Relaxed surfaces of La3Ge2 (R-3)

Miller indices refer to the conventional cell with roughly a = 9.2 Å, c = 18.8 Å. A slab's termination, or an adsorbate's site, needn't be the most stable one. Unless it was free, the lattice is the bulk crystal's, which may come from another functional.

A (0001) slab (12 Ge and 18 La atoms, net moment 2.6 μB), relaxed in r2SCAN with the first 14 atoms held:
30
Lattice="9.2183 0 0 -4.6091 7.9833 0 0 0 26.7332" pbc="T T F"
La 0 0 11.525
Ge -1.109 2.837 12.396
Ge 2.707 5.604 12.396
Ge -1.598 7.526 12.396
La 5.851 0.532 12.641
La 2.145 2.65 12.641
La 5.832 4.801 12.641
La 0 5.322 14.092
La 2.464 0.011 15.542
La 7.977 2.129 15.542
La 3.386 5.844 15.542
Ge 1.598 3.119 15.787
Ge -2.707 5.04 15.787
Ge 1.109 7.808 15.787
La 0 0 7.862
Ge 1.037 2.393 9.364
Ge -3.055 5.889 9.364
Ge 2.018 7.685 9.364
La 3.487 0.52 9.467
La 7.024 2.76 9.467
La 3.316 4.703 9.467
La 0 5.322 10.414
La 4.609 2.661 17.037
La 0 5.322 17.836
Ge 3.35 0.066 18.642
Ge 7.486 2.868 18.642
Ge 2.991 5.049 18.642
La 6.533 0.016 18.793
La 1.357 2.318 18.793
La 5.938 5.649 18.793

A (0001) slab (24 Ge and 36 La atoms, net moment 1.8 μB), relaxed in r2SCAN:
60
Lattice="9.2183 0 0 0 15.9665 0 0 0 28.1835" pbc="T T F"
La 0.059 15.961 7.82
Ge 1.127 2.395 9.308
Ge 1.619 13.83 9.321
Ge 6.663 15.674 9.326
La 3.287 4.928 9.379
La 7.823 8.374 9.397
La 2.599 10.627 9.396
La 3.523 0.513 9.522
La 7.114 2.742 9.508
Ge 6.192 5.681 9.538
Ge 1.699 7.745 9.525
La 7.954 12.765 9.533
Ge 5.747 10.584 9.555
La 4.645 13.36 10.336
La 9.181 5.281 10.366
La 4.55 7.973 11.161
La 0.051 0.012 11.466
Ge 8.111 2.844 12.411
Ge 2.684 5.61 12.38
Ge 7.571 7.527 12.388
Ge 3.488 10.793 12.384
Ge 7.366 13.578 12.42
Ge 3.048 15.53 12.416
La 2.128 2.654 12.649
La 1.221 8.507 12.637
La 5.921 0.502 12.695
La 5.774 4.809 12.66
La 6.711 10.603 12.673
La 1.292 12.826 12.665
La 9.193 5.34 14.095
La 4.635 13.287 14.088
La 2.481 0.008 15.534
La 7.907 2.159 15.489
La 3.318 5.802 15.519
La 7.116 8.024 15.51
La 3.388 10.12 15.546
La 8.054 13.818 15.524
Ge 1.561 3.098 15.768
Ge 6.461 5.049 15.763
Ge 1.121 7.835 15.8
Ge 6.257 11.101 15.795
Ge 1.925 13.018 15.804
Ge 5.717 15.784 15.772
La 4.558 2.649 16.717
La 0.059 10.655 17.022
La 9.182 5.268 17.847
La 4.647 13.346 17.817
Ge 8.08 8.044 18.629
Ge 7.636 12.946 18.645
La 1.086 2.148 18.662
La 5.873 5.863 18.651
Ge 2.91 10.883 18.659
La 6.713 15.886 18.675
La 2.01 8.001 18.788
La 6.005 10.254 18.787
La 1.323 13.7 18.805
Ge 3.482 0.266 18.876
Ge 7.164 2.953 18.857
Ge 2.99 4.798 18.863
La 4.55 2.666 20.363

A (10-11) slab (12 Ge and 18 La atoms, net moment 4.5 μB), relaxed in r2SCAN:
30
Lattice="8.2256 0 0 -3.0602 7.6352 0 0 0 29.041" pbc="T T F"
La 3.889 0.505 7.939
Ge 6.044 2.482 8.069
La 3.858 4.571 8.627
La 7.939 0.459 9.409
Ge 2.254 2.288 9.657
La -0.319 4.307 9.679
Ge 1.9 6.595 10.25
La 5.149 2.1 11.026
Ge 5.292 5.321 11.206
La -0.73 7.54 11.901
Ge -0.158 2.062 12.212
La 2.236 4.084 12.305
La 3.532 7.205 13.162
Ge 3.999 1.496 13.862
La 6.157 4.077 13.859
La 1.114 2.134 15.182
Ge 3.272 4.715 15.179
La 0.678 6.641 15.879
La 5.035 2.127 16.736
Ge -0.797 4.149 16.829
La 4.94 6.306 17.14
Ge 1.979 0.89 17.835
La 2.122 4.111 18.015
Ge 2.31 7.251 18.791
La -0.636 1.904 19.362
Ge 5.016 3.923 19.384
La -0.669 5.752 19.632
La 3.413 1.64 20.414
Ge 1.227 3.729 20.972
La 3.381 5.706 21.102

A (11-26) slab (24 Ge and 36 La atoms, net moment 10.9 μB), relaxed in r2SCAN:
60
Lattice="12.3547 0 0 5.4765 14.4091 0 0 0 24.5521" pbc="T T F"
Ge 11.159 11.249 8.115
La 8.636 13.121 8.076
La 6.893 3.316 8.171
La 5.255 10.826 8.206
La 7.146 6.979 8.268
La 10.604 8.145 8.315
Ge 4.276 1.753 8.375
La 10.52 2.105 8.571
La 3.276 4.608 8.643
Ge 9.494 5.061 8.558
Ge 13.474 7.293 8.652
Ge 5.521 13.809 8.687
Ge 7.953 9.954 9.044
La 13.82 10.33 8.963
La 11.956 13.984 8.972
La 1.624 1.397 10.405
Ge 5.788 5.393 10.367
Ge 8.202 1.522 10.523
La 12.07 5.195 10.471
La 3.459 7.589 10.532
Ge 4.109 10.592 10.93
Ge 12.515 8.345 10.964
La 10.357 10.79 11.052
La 6.915 12.146 11.131
La 15.813 13.525 11.084
Ge 9.624 13.756 11.099
La 5.081 2.346 11.417
La 8.437 4.569 11.495
Ge 2.462 4.225 11.551
La 6.651 8.494 11.585
Ge 0.341 0.062 13.001
La 13.984 10.202 12.968
La 10.076 1.941 13.136
La 12.197 14.127 13.057
La 13.719 6.55 13.421
Ge 11.01 4.94 13.453
La 4.822 5.171 13.468
La 10.277 7.906 13.5
Ge 4.17 8.104 13.622
Ge 8.119 10.351 13.588
Ge 6.955 2.765 14.029
La 4.821 11.107 14.02
La 1.179 2.89 14.147
La 8.564 13.501 14.081
Ge 14.847 13.303 14.186
Ge 12.682 8.742 15.508
La 8.678 4.712 15.58
La 6.815 8.366 15.589
Ge 2.759 4.887 15.865
Ge 7.161 11.403 15.9
La 17.359 14.088 15.909
La 4.638 2.182 15.981
Ge 11.14 13.635 15.994
Ge 10.882 2.534 16.178
La 10.03 10.551 16.237
La 3.024 7.87 16.346
La 13.488 11.717 16.284
La 8.265 0.971 16.381
Ge 9.475 7.447 16.437
La 11.998 5.575 16.476
